Relaxed structures from a DFT study of the reaction O-H* + O-HfCl3* → (O)2HfCl2* + HCl (later ligand exchange; following O-H* + HfCl4 → O-HfCl3* + HCl; the grafted Hf is bonded to one O and two OH of the surface) on hydroxylated hexagonal La2O3(0001), with 10.0 OH per nm²

They can include metastable forms and reference structures, such as a clean host or a free molecule. Learned potentials proposed many of the starting structures, and made any amorphous part.

A slab (Cl3H11HfLa36O60), relaxed in r2SCAN+rVV10 with the first 45 atoms held:
111
Lattice="11.7859 0 0 -5.893 10.2069 0 0 0 27.5" pbc="T T F"
O 1.963 1.134 6
O 5.891 1.134 6
O 9.82 1.134 6
O -0.001 4.536 6
O 3.927 4.536 6
O 7.856 4.536 6
O -1.966 7.938 6
O 1.963 7.938 6
O 5.891 7.938 6
La -0.001 2.267 6.603
La 3.928 2.267 6.603
La 7.856 2.267 6.603
La -1.965 5.67 6.603
La 1.963 5.67 6.603
La 5.892 5.67 6.603
La -3.93 9.072 6.603
La -0.001 9.072 6.603
La 3.928 9.072 6.603
O 3.926 0 8.106
O 7.855 0 8.106
O 11.784 0 8.106
O 1.962 3.402 8.106
O 5.891 3.402 8.106
O 9.82 3.402 8.106
O -0.002 6.805 8.106
O 3.926 6.805 8.106
O 7.855 6.805 8.106
La 1.96 1.131 9.585
La 5.888 1.131 9.585
La 9.817 1.131 9.585
La -0.005 4.533 9.585
La 3.924 4.533 9.585
La 7.853 4.533 9.585
La -1.969 7.936 9.585
La 1.96 7.936 9.585
La 5.888 7.936 9.585
O -0.004 2.265 10.241
O 3.924 2.265 10.241
O 7.853 2.265 10.241
O -1.968 5.668 10.241
O 1.96 5.668 10.241
O 5.889 5.668 10.241
O -3.933 9.07 10.241
O -0.004 9.07 10.241
O 3.924 9.07 10.241
O 5.889 7.921 11.949
O 5.898 1.073 12.016
O 9.885 1.134 12.028
O 1.894 1.203 12.059
O 4.009 4.562 12.052
O 7.815 4.567 12.122
O -1.951 7.916 12.091
O 1.892 7.886 12.212
O -0.027 4.54 12.267
La -0.046 9.097 12.644
La 3.933 2.239 12.698
La 7.892 2.213 12.696
La 2.053 5.585 12.716
La 5.897 5.77 12.748
La -3.99 9.114 12.743
La 3.989 9.071 12.73
La -0.035 2.224 12.821
La -2.065 5.677 12.777
O 5.976 2.834 14.232
O -4.076 7.223 14.223
O 5.842 9.833 14.168
O 4.036 7.09 14.294
O 8.103 0.173 14.42
O 3.673 0.362 14.425
O 9.322 3.125 14.362
O 2.659 3.32 14.403
H 5.85 3.678 14.736
O 1.596 5.822 15.031
O -0.133 8.716 14.986
O -1.786 5.817 15.162
O 0.082 2.29 15.362
O 5.86 5.217 15.356
La 1.977 8.008 15.583
La 5.903 0.817 15.744
La 5.979 7.831 15.696
La 9.823 1.277 15.842
La 2.165 1.455 15.869
La 8.065 4.536 15.889
La 3.652 4.8 15.883
La -0.052 4.599 16.127
La -2.042 7.957 16.108
O 4.067 9.119 16.628
O 4.347 2.504 16.731
O 7.582 2.227 16.796
O -4.147 9.432 16.794
O 7.918 6.575 17.191
O -0.069 6.847 17.244
O -1.885 3.603 17.331
O 1.896 3.727 17.41
O -1.141 9.828 17.522
O 3.166 6.832 17.592
O 1.682 9.477 17.617
H 7.775 2.052 17.726
H 4.389 2.471 17.693
H -4.388 9.238 17.711
H 7.608 6.708 18.094
H 0.833 9.382 18.08
H 9.804 3.304 18.239
H 2.601 6.359 18.219
H 0.11 7.092 18.159
H -1.597 10.098 18.323
H 1.942 3.631 18.366
Hf 3.49 8.797 18.461
Cl 9.933 0.935 19.073
Cl 5.765 8.022 19.136
Cl 2.115 7.899 20.291

A slab (Cl3H11HfLa36O60), relaxed in r2SCAN+rVV10 with the first 45 atoms held:
111
Lattice="11.7859 0 0 -5.893 10.2069 0 0 0 27.5" pbc="T T F"
O 1.963 1.134 6
O 5.891 1.134 6
O 9.82 1.134 6
O -0.001 4.536 6
O 3.927 4.536 6
O 7.856 4.536 6
O -1.966 7.938 6
O 1.963 7.938 6
O 5.891 7.938 6
La -0.001 2.267 6.603
La 3.928 2.267 6.603
La 7.856 2.267 6.603
La -1.965 5.67 6.603
La 1.963 5.67 6.603
La 5.892 5.67 6.603
La -3.93 9.072 6.603
La -0.001 9.072 6.603
La 3.928 9.072 6.603
O 3.926 0 8.106
O 7.855 0 8.106
O 11.784 0 8.106
O 1.962 3.402 8.106
O 5.891 3.402 8.106
O 9.82 3.402 8.106
O -0.002 6.805 8.106
O 3.926 6.805 8.106
O 7.855 6.805 8.106
La 1.96 1.131 9.585
La 5.888 1.131 9.585
La 9.817 1.131 9.585
La -0.005 4.533 9.585
La 3.924 4.533 9.585
La 7.853 4.533 9.585
La -1.969 7.936 9.585
La 1.96 7.936 9.585
La 5.888 7.936 9.585
O -0.004 2.265 10.241
O 3.924 2.265 10.241
O 7.853 2.265 10.241
O -1.968 5.668 10.241
O 1.96 5.668 10.241
O 5.889 5.668 10.241
O -3.933 9.07 10.241
O -0.004 9.07 10.241
O 3.924 9.07 10.241
O 5.889 7.92 11.948
O 1.892 1.132 12.028
O 5.88 1.074 12.017
O 9.883 1.203 12.062
O 3.962 4.566 12.123
O 7.767 4.562 12.05
O 1.943 7.917 12.091
O -1.9 7.886 12.216
O 0.018 4.539 12.269
La 0.037 9.098 12.644
La 3.886 2.213 12.697
La 7.844 2.241 12.699
La -2.063 5.584 12.718
La 5.881 5.769 12.75
La -3.999 9.07 12.729
La 3.983 9.113 12.742
La 0.028 2.224 12.82
La 2.057 5.679 12.776
O 5.798 2.84 14.231
O 4.07 7.219 14.221
O 5.936 9.826 14.171
O -4.044 7.087 14.292
O 3.678 0.176 14.419
O 8.101 0.369 14.428
O 2.454 3.123 14.363
O 9.112 3.324 14.409
H 5.931 3.681 14.738
O -1.603 5.822 15.031
O 0.127 8.716 14.985
O 1.778 5.817 15.159
O -0.092 2.286 15.358
O 5.92 5.219 15.366
La -1.985 8.008 15.575
La 5.875 0.818 15.741
La 5.799 7.832 15.697
La 1.955 1.275 15.843
La 9.61 1.457 15.87
La 3.714 4.534 15.886
La 8.127 4.805 15.898
La 0.046 4.596 16.121
La 2.032 7.955 16.111
O -4.068 9.113 16.623
O 7.43 2.505 16.738
O 4.196 2.226 16.796
O 4.136 9.431 16.795
O 3.848 6.57 17.19
O 0.065 6.842 17.246
O 1.876 3.596 17.329
O -1.897 3.726 17.413
O 1.127 9.825 17.524
O -3.147 6.83 17.589
O -1.685 9.479 17.613
H 4.005 2.055 17.727
H 7.381 2.471 17.699
H 4.373 9.235 17.713
H 4.169 6.699 18.089
H -0.833 9.385 18.071
H 1.969 3.306 18.241
H -2.564 6.364 18.205
H -0.111 7.092 18.159
H 1.584 10.102 18.321
H -1.94 3.627 18.368
Hf -3.487 8.791 18.456
Cl 1.821 0.92 19.07
Cl 6.031 7.965 19.103
Cl -2.115 7.911 20.295

A slab (Cl3H11HfLa36O60), relaxed in r2SCAN+rVV10 with the first 45 atoms held:
111
Lattice="11.7859 0 0 -5.893 10.2069 0 0 0 27.5" pbc="T T F"
O 1.963 1.134 6
O 5.891 1.134 6
O 9.82 1.134 6
O -0.001 4.536 6
O 3.927 4.536 6
O 7.856 4.536 6
O -1.966 7.938 6
O 1.963 7.938 6
O 5.891 7.938 6
La -0.001 2.267 6.603
La 3.928 2.267 6.603
La 7.856 2.267 6.603
La -1.965 5.67 6.603
La 1.963 5.67 6.603
La 5.892 5.67 6.603
La -3.93 9.072 6.603
La -0.001 9.072 6.603
La 3.928 9.072 6.603
O 3.926 0 8.106
O 7.855 0 8.106
O 11.784 0 8.106
O 1.962 3.402 8.106
O 5.891 3.402 8.106
O 9.82 3.402 8.106
O -0.002 6.805 8.106
O 3.926 6.805 8.106
O 7.855 6.805 8.106
La 1.96 1.131 9.585
La 5.888 1.131 9.585
La 9.817 1.131 9.585
La -0.005 4.533 9.585
La 3.924 4.533 9.585
La 7.853 4.533 9.585
La -1.969 7.936 9.585
La 1.96 7.936 9.585
La 5.888 7.936 9.585
O -0.004 2.265 10.241
O 3.924 2.265 10.241
O 7.853 2.265 10.241
O -1.968 5.668 10.241
O 1.96 5.668 10.241
O 5.889 5.668 10.241
O -3.933 9.07 10.241
O -0.004 9.07 10.241
O 3.924 9.07 10.241
O 5.895 7.908 11.944
O 5.879 1.066 12.039
O 1.895 1.161 12.029
O 9.884 1.172 12.027
O 3.973 4.567 12.092
O 7.793 4.577 12.078
O -1.923 7.892 12.119
O 1.936 7.907 12.128
O -0.013 4.562 12.364
La 0.002 9.074 12.648
La 3.891 2.236 12.681
La 7.875 2.24 12.688
La 5.882 5.767 12.748
La -3.984 9.08 12.74
La 4.007 9.097 12.737
La -0.006 2.217 12.79
La -2.084 5.654 12.774
La 2.06 5.655 12.761
O 5.867 2.869 14.155
O 5.961 9.761 14.193
O 2.431 3.232 14.341
O -4.003 7.177 14.307
O 4.042 7.213 14.267
O 3.61 0.202 14.426
O 8.143 0.25 14.378
O 9.244 3.282 14.371
H 5.884 3.713 14.681
O -0.019 8.67 14.974
O 1.685 5.854 15.147
O -1.662 5.883 15.179
O -0.086 2.198 15.294
O 5.872 5.224 15.283
La 5.878 0.836 15.653
La 2.007 1.339 15.793
La 5.894 7.815 15.759
La 2.121 8.045 15.821
La 9.597 1.382 15.912
La -0.007 4.452 15.874
La 3.675 4.661 15.902
La 8.077 4.708 15.912
La -2.086 8.03 15.868
O 4.21 2.358 16.707
O 7.438 2.464 16.735
O 4.273 9.415 16.802
O -4.147 9.409 16.89
O 3.863 6.648 17.205
O 1.393 9.86 17.241
O -1.807 3.633 17.334
O 1.756 3.597 17.316
O -3.821 6.671 17.286
O 0.165 7.377 17.52
O -1.288 9.834 17.471
H 7.317 2.248 17.673
H 4.371 2.262 17.656
H 3.986 9.225 17.706
H -4.142 9.044 17.782
H -2.035 10.055 18.036
H 3.69 6.859 18.132
H 0.004 6.714 18.203
H -3.644 6.77 18.229
H 1.883 3.523 18.266
H -1.946 3.595 18.284
Hf 0.348 9.188 18.709
Cl 6.086 1.212 19.748
Cl 2.285 8.199 19.84
Cl -1.587 8.094 19.937

A slab (Cl3H11HfLa36O60), relaxed in r2SCAN+rVV10 with the first 45 atoms held:
111
Lattice="11.7859 0 0 -5.893 10.2069 0 0 0 27.5" pbc="T T F"
O 1.963 1.134 6
O 5.892 1.134 6
O 9.82 1.134 6
O -0.001 4.536 6
O 3.927 4.536 6
O 7.856 4.536 6
O -1.966 7.938 6
O 1.963 7.938 6
O 5.892 7.938 6
La -0.001 2.267 6.603
La 3.928 2.267 6.603
La 7.856 2.267 6.603
La -1.965 5.67 6.603
La 1.963 5.67 6.603
La 5.892 5.67 6.603
La -3.93 9.072 6.603
La -0.001 9.072 6.603
La 3.928 9.072 6.603
O 3.926 0 8.106
O 7.855 0 8.106
O 11.784 0 8.106
O 1.962 3.402 8.106
O 5.891 3.402 8.106
O 9.82 3.402 8.106
O -0.002 6.805 8.106
O 3.926 6.805 8.106
O 7.855 6.805 8.106
La 1.96 1.131 9.585
La 5.888 1.131 9.585
La 9.817 1.131 9.585
La -0.005 4.533 9.585
La 3.924 4.533 9.585
La 7.853 4.533 9.585
La -1.969 7.936 9.585
La 1.96 7.936 9.585
La 5.888 7.936 9.585
O -0.004 2.265 10.241
O 3.924 2.265 10.241
O 7.853 2.265 10.241
O -1.968 5.668 10.241
O 1.96 5.668 10.241
O 5.889 5.668 10.241
O -3.933 9.07 10.241
O -0.004 9.07 10.241
O 3.924 9.07 10.241
O 1.893 1.133 12.027
O 5.879 1.073 12.015
O 5.888 7.921 11.95
O 9.884 1.204 12.061
O 3.961 4.567 12.125
O 7.766 4.562 12.051
O 1.944 7.917 12.092
O -1.899 7.884 12.212
O 0.017 4.539 12.267
La 0.038 9.098 12.644
La 3.885 2.212 12.696
La 7.843 2.239 12.699
La -2.063 5.585 12.716
La 5.881 5.77 12.748
La -3.996 9.071 12.729
La 3.983 9.116 12.743
La 0.028 2.224 12.82
La 2.054 5.678 12.776
O 5.796 2.833 14.233
O 4.064 7.235 14.231
O 5.95 9.835 14.171
O -4.041 7.083 14.293
O 3.676 0.167 14.417
O 8.103 0.367 14.425
O 2.448 3.116 14.361
O 9.108 3.322 14.407
H 5.926 3.678 14.734
O -1.601 5.819 15.029
O 0.13 8.715 14.986
O 1.781 5.811 15.163
O -0.1 2.288 15.364
O 5.912 5.217 15.352
La -1.981 8.004 15.58
La 5.871 0.815 15.745
La 5.8 7.828 15.698
La 1.944 1.267 15.834
La 9.602 1.457 15.875
La 3.71 4.526 15.89
La 8.122 4.805 15.885
La 0.043 4.596 16.129
La 2.039 7.954 16.105
O -4.069 9.113 16.627
O 7.421 2.51 16.734
O 4.186 2.218 16.796
O 4.144 9.431 16.791
O 3.86 6.569 17.189
O 0.063 6.846 17.243
O 1.874 3.599 17.334
O -1.908 3.731 17.413
O 1.146 9.831 17.516
O -3.162 6.828 17.59
O -1.684 9.472 17.618
H 3.989 2.04 17.724
H 7.374 2.477 17.695
H 4.378 9.239 17.71
H 4.17 6.699 18.092
H -0.837 9.37 18.083
H 1.971 3.295 18.24
H -2.599 6.353 18.217
H -0.116 7.087 18.159
H 1.59 10.101 18.323
H -1.958 3.635 18.368
Hf -3.492 8.79 18.459
Cl 1.831 0.924 19.071
Cl 6.023 7.993 19.121
Cl -2.119 7.899 20.293

A slab (Cl3H11HfLa36O60), relaxed in r2SCAN+rVV10 with the first 45 atoms held:
111
Lattice="11.7859 0 0 -5.893 10.2069 0 0 0 27.5" pbc="T T F"
O 1.963 1.134 6
O 5.891 1.134 6
O 9.82 1.134 6
O -0.001 4.536 6
O 3.927 4.536 6
O 7.856 4.536 6
O -1.966 7.938 6
O 1.963 7.938 6
O 5.891 7.938 6
La -0.001 2.267 6.603
La 3.928 2.267 6.603
La 7.856 2.267 6.603
La -1.965 5.67 6.603
La 1.963 5.67 6.603
La 5.892 5.67 6.603
La -3.93 9.072 6.603
La -0.001 9.072 6.603
La 3.928 9.072 6.603
O 3.926 0 8.106
O 7.855 0 8.106
O 11.784 0 8.106
O 1.962 3.402 8.106
O 5.891 3.402 8.106
O 9.82 3.402 8.106
O -0.002 6.805 8.106
O 3.926 6.805 8.106
O 7.855 6.805 8.106
La 1.96 1.131 9.585
La 5.888 1.131 9.585
La 9.817 1.131 9.585
La -0.005 4.533 9.585
La 3.924 4.533 9.585
La 7.853 4.533 9.585
La -1.969 7.936 9.585
La 1.96 7.936 9.585
La 5.888 7.936 9.585
O -0.004 2.265 10.241
O 3.924 2.265 10.241
O 7.853 2.265 10.241
O -1.968 5.668 10.241
O 1.96 5.668 10.241
O 5.889 5.668 10.241
O -3.933 9.07 10.241
O -0.004 9.07 10.241
O 3.924 9.07 10.241
O 5.888 7.921 11.95
O 1.893 1.133 12.028
O 5.88 1.073 12.016
O 9.883 1.204 12.06
O 3.963 4.567 12.123
O 7.768 4.563 12.052
O 1.943 7.915 12.092
O -1.9 7.885 12.212
O 0.018 4.539 12.267
La 0.037 9.098 12.644
La 3.886 2.213 12.696
La 7.844 2.239 12.698
La -2.061 5.585 12.717
La 5.882 5.77 12.748
La -3.998 9.071 12.729
La 3.982 9.115 12.743
La 0.027 2.223 12.82
La 2.055 5.676 12.776
O 5.8 2.835 14.231
O 4.065 7.231 14.23
O 5.94 9.836 14.169
O -4.043 7.089 14.295
O 3.677 0.172 14.42
O 8.105 0.364 14.425
O 2.455 3.122 14.362
O 9.114 3.321 14.405
H 5.928 3.68 14.733
O -1.603 5.82 15.031
O 0.128 8.716 14.986
O 1.779 5.815 15.162
O -0.092 2.291 15.363
O 5.916 5.217 15.354
La -1.983 8.007 15.581
La 5.874 0.816 15.743
La 5.8 7.831 15.698
La 1.952 1.275 15.84
La 9.611 1.456 15.87
La 3.714 4.533 15.889
La 8.126 4.801 15.886
La 0.045 4.599 16.13
La 2.038 7.957 16.104
O -4.072 9.119 16.628
O 7.429 2.505 16.733
O 4.193 2.225 16.796
O 4.141 9.433 16.794
O 3.862 6.573 17.19
O 0.063 6.847 17.244
O 1.878 3.603 17.333
O -1.904 3.728 17.413
O 1.136 9.827 17.52
O -3.17 6.833 17.591
O -1.685 9.476 17.617
H 3.998 2.048 17.725
H 7.385 2.472 17.695
H 4.379 9.239 17.712
H 4.172 6.704 18.093
H -0.836 9.377 18.077
H 1.976 3.302 18.241
H -2.607 6.36 18.22
H -0.117 7.092 18.158
H 1.591 10.099 18.32
H -1.951 3.63 18.368
Hf -3.494 8.796 18.46
Cl 1.841 0.932 19.074
Cl 6.016 8.019 19.131
Cl -2.123 7.897 20.292

A slab (Cl2H10HfLa36O60), relaxed in r2SCAN+rVV10 with the first 45 atoms held:
109
Lattice="11.7859 0 0 -5.893 10.2069 0 0 0 27.5" pbc="T T F"
O 1.963 1.134 6
O 5.891 1.134 6
O 9.82 1.134 6
O -0.001 4.536 6
O 3.927 4.536 6
O 7.856 4.536 6
O -1.966 7.938 6
O 1.963 7.938 6
O 5.891 7.938 6
La -0.001 2.267 6.603
La 3.928 2.267 6.603
La 7.856 2.267 6.603
La -1.965 5.67 6.603
La 1.963 5.67 6.603
La 5.892 5.67 6.603
La -3.93 9.072 6.603
La -0.001 9.072 6.603
La 3.928 9.072 6.603
O 3.926 0 8.106
O 7.855 0 8.106
O 11.784 0 8.106
O 1.962 3.402 8.106
O 5.891 3.402 8.106
O 9.82 3.402 8.106
O -0.002 6.805 8.106
O 3.926 6.805 8.106
O 7.855 6.805 8.106
La 1.96 1.131 9.585
La 5.888 1.131 9.585
La 9.817 1.131 9.585
La -0.005 4.533 9.585
La 3.924 4.533 9.585
La 7.853 4.533 9.585
La -1.969 7.936 9.585
La 1.96 7.936 9.585
La 5.888 7.936 9.585
O -0.004 2.265 10.241
O 3.924 2.265 10.241
O 7.853 2.265 10.241
O -1.968 5.668 10.241
O 1.96 5.668 10.241
O 5.889 5.668 10.241
O -3.933 9.07 10.241
O -0.004 9.07 10.241
O 3.924 9.07 10.241
O 5.885 7.897 11.912
O 5.888 1.091 12.022
O 1.937 1.154 11.998
O 9.84 1.201 12.028
O 7.768 4.543 12.043
O 3.979 4.571 12.097
O 1.931 7.91 12.129
O -1.891 7.903 12.274
O 0.004 4.544 12.437
La 3.898 2.245 12.724
La 7.845 2.255 12.718
La -4.037 9.091 12.67
La 0.047 9.116 12.671
La 4.014 9.116 12.705
La 0.02 2.141 12.795
La -2.097 5.587 12.76
La 2.076 5.653 12.786
La 5.898 5.766 12.766
O 5.927 9.917 13.937
O 7.686 7.064 14.164
O 4.093 7.236 14.236
O 5.826 2.826 14.282
O 2.415 3.301 14.348
O 3.73 0.288 14.431
O 9.201 3.361 14.413
O 8.111 0.283 14.458
H 5.956 3.653 14.809
O -1.611 5.907 15.114
O 0.072 8.696 15.055
O 1.735 5.942 15.205
O -0.063 2.181 15.285
La -2.17 8.109 15.41
O 5.929 5.226 15.455
La 0.059 4.439 15.731
La 5.846 0.797 15.831
La 5.893 7.779 15.752
La 2.222 8.129 15.813
La 1.996 1.302 15.909
La 9.614 1.492 15.883
La 3.69 4.613 15.959
La 8.169 4.862 16.069
O -4.149 9.277 16.474
O 4.242 9.482 16.678
O 7.463 2.48 16.816
O 4.197 2.292 16.862
O 3.789 6.684 17.172
O -1.723 3.671 17.312
O 1.758 3.704 17.283
O -3.438 6.905 17.302
O -1.681 9.324 17.526
O 1.201 9.674 17.487
H 4.483 9.295 17.6
H 3.943 2.113 17.778
H 7.415 2.436 17.777
H -0.857 9.181 18.014
H 4.11 6.881 18.059
H 1.748 3.348 18.178
H -1.606 3.688 18.266
H 1.666 9.92 18.29
Hf -3.516 8.58 18.351
Cl 1.905 0.933 18.925
Cl 5.878 8.117 19.03
O -2.658 8.15 20.04
H -2.276 8.289 20.901

A slab (Cl2H10HfLa36O60), relaxed in r2SCAN+rVV10 with the first 45 atoms held:
109
Lattice="11.7859 0 0 -5.893 10.2069 0 0 0 27.5" pbc="T T F"
O 1.963 1.134 6
O 5.891 1.134 6
O 9.82 1.134 6
O -0.001 4.536 6
O 3.927 4.536 6
O 7.856 4.536 6
O -1.966 7.938 6
O 1.963 7.938 6
O 5.891 7.938 6
La -0.001 2.267 6.603
La 3.928 2.267 6.603
La 7.856 2.267 6.603
La -1.965 5.67 6.603
La 1.963 5.67 6.603
La 5.892 5.67 6.603
La -3.93 9.072 6.603
La -0.001 9.072 6.603
La 3.928 9.072 6.603
O 3.926 0 8.106
O 7.855 0 8.106
O 11.784 0 8.106
O 1.962 3.402 8.106
O 5.891 3.402 8.106
O 9.82 3.402 8.106
O -0.002 6.805 8.106
O 3.926 6.805 8.106
O 7.855 6.805 8.106
La 1.96 1.131 9.585
La 5.888 1.131 9.585
La 9.817 1.131 9.585
La -0.005 4.533 9.585
La 3.924 4.533 9.585
La 7.853 4.533 9.585
La -1.969 7.936 9.585
La 1.96 7.936 9.585
La 5.888 7.936 9.585
O -0.004 2.265 10.241
O 3.924 2.265 10.241
O 7.853 2.265 10.241
O -1.968 5.668 10.241
O 1.96 5.668 10.241
O 5.889 5.668 10.241
O -3.933 9.07 10.241
O -0.004 9.07 10.241
O 3.924 9.07 10.241
O 5.9 7.895 11.929
O 1.928 1.144 11.98
O 5.876 1.095 12.009
O 9.851 1.225 12.022
O 7.752 4.526 12.047
O 3.961 4.562 12.136
O 1.945 7.93 12.123
O -1.855 7.88 12.261
O -0.013 4.536 12.375
La 3.878 2.225 12.731
La 7.83 2.23 12.733
La -2.102 5.588 12.743
La -3.984 9.071 12.668
La 0.06 9.135 12.678
La 4.033 9.148 12.707
La 0.033 2.162 12.785
La 2.045 5.666 12.768
La 5.888 5.76 12.762
O -5.707 9.929 13.995
O 7.736 6.979 14.213
O 4.06 7.288 14.218
O 5.759 2.718 14.335
O 2.27 3.215 14.334
O 3.625 0.197 14.351
O 8.258 0.212 14.391
O 9.052 3.371 14.477
H 5.897 3.557 14.833
O -1.569 5.883 15.08
O 0.106 8.775 15.074
O 1.71 5.937 15.163
O -0.221 2.155 15.327
O 5.862 5.201 15.406
La -2.08 8.1 15.434
La 1.813 1.117 15.735
La 5.861 7.745 15.74
La 0.038 4.403 15.767
La 2.262 8.153 15.76
La 3.607 4.582 15.949
La 9.443 1.466 16.002
La 8.12 4.863 15.964
La 5.692 0.785 16.053
O -4.108 9.049 16.471
O 4.413 9.505 16.626
O 3.929 2.278 16.815
O 7.282 2.646 16.828
O 3.768 6.699 17.126
O 1.673 10.037 17.334
O -1.836 3.763 17.355
O 1.699 3.964 17.406
O -1.657 9.559 17.436
O -2.894 6.904 17.57
H 4.506 9.307 17.57
H 3.631 2.098 17.717
H 7.355 2.558 17.785
H 4.122 6.85 18.011
H 1.704 3.481 18.237
H -2.336 6.42 18.19
H -1.679 3.679 18.299
H 1.556 9.884 18.276
Hf -3.242 8.903 18.357
Cl 1.64 0.988 18.804
Cl 6.139 7.805 18.859
O -2.601 8.403 20.14
H -2.853 8.03 20.981

A slab (Cl2H10HfLa36O60), relaxed in r2SCAN+rVV10 with the first 45 atoms held:
109
Lattice="11.7859 0 0 -5.893 10.2069 0 0 0 27.5" pbc="T T F"
O 1.963 1.134 6
O 5.892 1.134 6
O 9.82 1.134 6
O -0.001 4.536 6
O 3.927 4.536 6
O 7.856 4.536 6
O -1.966 7.938 6
O 1.963 7.938 6
O 5.892 7.938 6
La -0.001 2.267 6.603
La 3.928 2.267 6.603
La 7.856 2.267 6.603
La -1.965 5.67 6.603
La 1.963 5.67 6.603
La 5.892 5.67 6.603
La -3.93 9.072 6.603
La -0.001 9.072 6.603
La 3.928 9.072 6.603
O 3.926 0 8.106
O 7.855 0 8.106
O 11.784 0 8.106
O 1.962 3.402 8.106
O 5.891 3.402 8.106
O 9.82 3.402 8.106
O -0.002 6.805 8.106
O 3.926 6.805 8.106
O 7.855 6.805 8.106
La 1.96 1.131 9.585
La 5.888 1.131 9.585
La 9.817 1.131 9.585
La -0.005 4.533 9.585
La 3.924 4.533 9.585
La 7.853 4.533 9.585
La -1.969 7.936 9.585
La 1.96 7.936 9.585
La 5.888 7.936 9.585
O -0.004 2.265 10.241
O 3.924 2.265 10.241
O 7.853 2.265 10.241
O -1.968 5.668 10.241
O 1.96 5.668 10.241
O 5.889 5.668 10.241
O -3.933 9.07 10.241
O -0.004 9.07 10.241
O 3.924 9.07 10.241
O 5.882 7.897 11.912
O 5.891 1.088 12.021
O 1.944 1.159 12
O 9.832 1.2 12.018
O 7.77 4.538 12.042
O 3.979 4.568 12.093
O 1.927 7.908 12.127
O -1.891 7.907 12.274
O 0.01 4.553 12.472
La 3.906 2.244 12.722
La 7.847 2.252 12.718
La -4.042 9.094 12.673
La 0.045 9.115 12.674
La 4.007 9.118 12.702
La 0.013 2.133 12.791
La -2.098 5.592 12.758
La 2.086 5.659 12.796
La 5.9 5.764 12.755
O 5.91 9.961 13.891
O 7.685 7.052 14.145
O 4.085 7.23 14.233
O 5.839 2.806 14.288
O 3.744 0.291 14.436
O 2.444 3.309 14.367
O 9.212 3.352 14.407
O 8.126 0.269 14.474
H 5.948 3.642 14.807
O -1.618 5.911 15.118
O 0.077 8.694 15.067
O 1.748 5.952 15.235
O -0.05 2.192 15.285
O 5.919 5.212 15.446
La -2.168 8.109 15.418
La 0.056 4.449 15.722
La 5.876 7.734 15.746
La 5.848 0.793 15.846
La 2.229 8.143 15.84
La 2.008 1.329 15.896
La 9.636 1.479 15.886
La 3.685 4.617 15.984
La 8.166 4.84 16.048
O -4.176 9.286 16.403
O 4.258 9.479 16.698
O 7.477 2.466 16.82
O 4.2 2.292 16.884
O 3.84 6.694 17.197
O -3.526 6.907 17.244
O -1.721 3.679 17.305
O 1.754 3.716 17.287
O 1.178 9.665 17.503
O -1.77 9.299 17.566
H 4.66 9.293 17.566
H 3.948 2.115 17.801
H 7.451 2.421 17.782
H 4.208 6.981 18.039
H -0.966 9.161 18.087
H 1.71 3.347 18.175
H -1.6 3.698 18.259
Hf -3.706 8.585 18.265
H 1.607 9.904 18.328
O 6.043 8.263 18.517
Cl 1.762 0.933 18.881
H 5.768 8.051 19.414
Cl -2.857 7.958 20.447

A slab (Cl2H10HfLa36O60), relaxed in r2SCAN+rVV10 with the first 45 atoms held:
109
Lattice="11.7859 0 0 -5.893 10.2069 0 0 0 27.5" pbc="T T F"
O 1.963 1.134 6
O 5.891 1.134 6
O 9.82 1.134 6
O -0.001 4.536 6
O 3.927 4.536 6
O 7.856 4.536 6
O -1.966 7.938 6
O 1.963 7.938 6
O 5.891 7.938 6
La -0.001 2.267 6.603
La 3.928 2.267 6.603
La 7.856 2.267 6.603
La -1.965 5.67 6.603
La 1.963 5.67 6.603
La 5.892 5.67 6.603
La -3.93 9.072 6.603
La -0.001 9.072 6.603
La 3.928 9.072 6.603
O 3.926 0 8.106
O 7.855 0 8.106
O 11.784 0 8.106
O 1.962 3.402 8.106
O 5.891 3.402 8.106
O 9.82 3.402 8.106
O -0.002 6.805 8.106
O 3.926 6.805 8.106
O 7.855 6.805 8.106
La 1.96 1.131 9.585
La 5.888 1.131 9.585
La 9.817 1.131 9.585
La -0.005 4.533 9.585
La 3.924 4.533 9.585
La 7.853 4.533 9.585
La -1.969 7.936 9.585
La 1.96 7.936 9.585
La 5.888 7.936 9.585
O -0.004 2.265 10.241
O 3.924 2.265 10.241
O 7.853 2.265 10.241
O -1.968 5.668 10.241
O 1.96 5.668 10.241
O 5.889 5.668 10.241
O -3.933 9.07 10.241
O -0.004 9.07 10.241
O 3.924 9.07 10.241
O 5.889 7.924 11.93
O 5.88 1.056 12.042
O 1.898 1.151 12.037
O 7.792 4.57 12.038
O 9.874 1.194 12.053
O 3.97 4.555 12.08
O 1.93 7.902 12.093
O -1.916 7.895 12.218
O 0.013 4.558 12.315
La 3.894 2.23 12.682
La 7.856 2.26 12.687
La 5.879 5.763 12.731
La -4.026 9.085 12.716
La 0.034 9.07 12.655
La 3.971 9.094 12.735
La 0.011 2.226 12.806
La -2.07 5.592 12.759
La 2.086 5.672 12.798
O 4.118 7.101 14.14
O 5.829 9.832 14.134
O 5.824 2.882 14.184
O -4.057 7.172 14.261
O 8.065 0.363 14.419
O 2.53 3.199 14.366
O 9.162 3.328 14.392
O 3.675 0.172 14.491
H 5.956 3.728 14.695
O 0.061 8.659 15.03
O -1.668 5.866 15.13
O 1.795 5.854 15.197
O -0.022 2.313 15.316
O 5.955 5.199 15.343
La 5.931 0.839 15.612
La -2.093 8.03 15.603
La 5.79 7.785 15.659
La 9.692 1.443 15.799
La 2.011 1.367 15.891
La 3.751 4.566 15.897
La 8.12 4.787 16.03
La 0.054 4.605 16.11
La 1.942 7.932 16.239
O -4.245 9.309 16.636
O 7.498 2.4 16.746
O 4.283 2.205 16.8
O 4.023 9.423 16.823
O 3.94 6.597 17.201
O 1.904 3.562 17.319
O -1.822 3.594 17.389
O 0.271 6.664 17.414
O -3.799 6.83 17.395
O 0.71 9.766 17.58
H 4.097 2.077 17.74
H 7.43 2.339 17.704
H 4.311 9.247 17.729
H 4.235 6.756 18.106
H -0.298 7.098 18.059
O -1.793 8.601 18.117
H 1.987 3.296 18.24
H -0.996 9.161 18.201
H -1.845 3.543 18.349
Hf -3.798 8.541 18.323
H 1.138 10.117 18.366
Cl 2.266 0.818 19.115
Cl 5.851 8.218 19.502
